Relaxed structures: SrFeRhAs2

The amount of Sn in SrFeRhAs2 was varied, by putting it in place of one As atom in cells of 25 and 10 atoms. In each cell the atoms and the lattice relaxed.

SrFeRhAs2 (I-4m2), relaxed in vdW-DF3-opt2 (Quantum ESPRESSO):
{"group": "I-4m2", "cell": {"a": 4.007, "c": 11.808}, "sites": [["As", "4e", 0, 0, 0.3607], ["Fe", "2d", 0, 0.5, 0.75], ["Rh", "2c", 0, 0.5, 0.25], ["Sr", "2a", 0, 0, 0]]}

SrFeRhAs2 (I-4m2), relaxed in LDA (GPAW):
{"group": "I-4m2", "cell": {"a": 3.944, "c": 11.616}, "sites": [["As", "4e", 0, 0, 0.3607], ["Fe", "2d", 0, 0.5, 0.75], ["Rh", "2c", 0, 0.5, 0.25], ["Sr", "2a", 0, 0, 0]]}

SrFeRhAs2 (I-4m2), relaxed in r2SCAN+rVV10+SOC (our DFT code):
{"group": "I-4m2", "cell": {"a": 3.981, "c": 11.888}, "sites": [["As", "4e", 0, 0, 0.3581], ["Fe", "2d", 0, 0.5, 0.75], ["Rh", "2c", 0, 0.5, 0.25], ["Sr", "2a", 0, 0, 0]]}

SrFeRhAs2 (I-4m2), relaxed in HSE06 (our DFT code):
{"group": "I-4m2", "cell": {"a": 4.018, "c": 11.602}, "sites": [["As", "4e", 0, 0, 0.3567], ["Fe", "2d", 0, 0.5, 0.75], ["Rh", "2c", 0, 0.5, 0.25], ["Sr", "2a", 0, 0, 0]]}

SrFeRhAs2 (I-4m2), relaxed in optB88-vdW (SIESTA):
{"group": "I-4m2", "cell": {"a": 4.041, "c": 11.922}, "sites": [["As", "4e", 0, 0, 0.3617], ["Fe", "2d", 0, 0.5, 0.75], ["Rh", "2c", 0, 0.5, 0.25], ["Sr", "2a", 0, 0, 0]]}

Sn substituting for As in SrFeRhAs2 (I-4m2), 25% Sn, relaxed in r2SCAN (our DFT code):
10
Lattice="-4.1383 -4.0925 0 -4.1386 4.0928 0 2.0692 2.0463 -5.8311" pbc="T T T"
Sr -2.069 2.046 -5.765
Sr -2.069 -2.046 -5.73
As -4.138 0 -4.152
As 0 0 -4.174
Rh -2.063 0.044 -2.988
Fe -0.07 2.041 -2.972
Fe -4.068 2.052 -2.972
Rh -2.076 4.049 -2.988
As -2.069 2.046 -1.704
Sn -2.069 -2.046 -1.541

Sn substituting for As in SrFeRhAs2 (I-4m2), 25% Sn, relaxed in PBEsol (our DFT code):
10
Lattice="-4.1316 -4.0887 0 -4.1345 4.0917 0 2.0658 2.0444 -5.5883" pbc="T T T"
Sr -2.066 -2.044 -5.5
Sr -2.067 2.046 -5.543
As -4.133 0.001 -4.02
As 0 0 -4.048
Rh -2.06 0.053 -2.861
Fe -0.076 2.041 -2.85
Fe -4.058 2.05 -2.85
Rh -2.075 4.039 -2.861
As -2.067 2.046 -1.562
Sn -2.066 -2.044 -1.434

Sn substituting for As in SrFeRhAs2 (I-4m2), 25% Sn, relaxed in vdW-DF3-opt2 (Quantum ESPRESSO):
10
Lattice="-4.165 -4.1174 0 -4.1665 4.1189 0 2.0825 2.0587 -5.6616" pbc="T T T"
Sr -2.082 -2.059 -5.572
Sr -2.083 2.059 -5.612
As -4.166 0.001 -4.077
As 0 0 -4.098
Rh -2.077 0.05 -2.898
Fe -4.092 2.063 -2.884
Fe -0.075 2.056 -2.884
Rh -2.089 4.069 -2.898
As -2.083 2.059 -1.582
Sn -2.082 -2.059 -1.463

Sn substituting for As in SrFeRhAs2 (I-4m2), 25% Sn, relaxed in LDA (GPAW):
10
Lattice="-4.1036 -4.0608 0 -4.1062 4.0634 0 2.0518 2.0304 -5.5262" pbc="T T T"
Sr -2.053 2.032 -5.486
Sr -2.052 -2.03 -5.443
As -4.105 0.001 -3.983
As 0 0 -4.008
Rh -2.047 0.051 -2.827
Fe -4.033 2.035 -2.816
Fe -0.073 2.028 -2.816
Rh -2.06 4.012 -2.827
As -2.053 2.032 -1.533
Sn -2.052 -2.03 -1.418

Sn substituting for As in SrFeRhAs2 (I-4m2), 25% Sn, relaxed in r2SCAN+rVV10+SOC (our DFT code):
10
Lattice="-4.1339 -4.0916 0 -4.1335 4.0912 0 2.067 2.0458 -5.7236" pbc="T T T"
Sr -2.067 2.046 -5.668
Sr -2.067 -2.046 -5.631
As -4.134 0 -4.088
As 0 0 -4.119
Rh -2.059 0.046 -2.931
Fe -0.07 2.04 -2.916
Fe -4.063 2.051 -2.916
Rh -2.074 4.046 -2.931
As -2.067 2.046 -1.647
Sn -2.067 -2.046 -1.496

Sn substituting for As in SrFeRhAs2 (I-4m2), 25% Sn, relaxed in HSE06 (our DFT code) (doubtful: it relaxed to a cell whose proportions differ from the given one's by over 8%):
10
Lattice="-4.1768 -4.162 0 -4.1785 4.1637 0 2.0884 2.081 -5.4695" pbc="T T T"
Sr -2.088 -2.081 -5.388
Sr -2.089 2.082 -5.431
As -4.178 0.001 -3.907
As 0 0 -3.943
Rh -2.085 0.059 -2.794
Fe -4.099 2.084 -2.79
Fe -0.08 2.079 -2.79
Rh -2.094 4.105 -2.794
As -2.089 2.082 -1.556
Sn -2.088 -2.081 -1.425

Sn substituting for As in SrFeRhAs2 (I-4m2), 25% Sn, relaxed in optB88-vdW (SIESTA):
10
Lattice="-4.2084 -4.1509 0 -4.2109 4.1534 0 2.1042 2.0754 -5.7422" pbc="T T T"
Sr -2.105 2.077 -5.686
Sr -2.104 -2.075 -5.641
As 0 0 -4.163
As -4.21 0.001 -4.142
Rh -2.099 0.058 -2.943
Fe -4.13 2.078 -2.927
Fe -0.081 2.076 -2.927
Rh -2.112 4.095 -2.943
As -2.105 2.077 -1.59
Sn -2.104 -2.075 -1.491
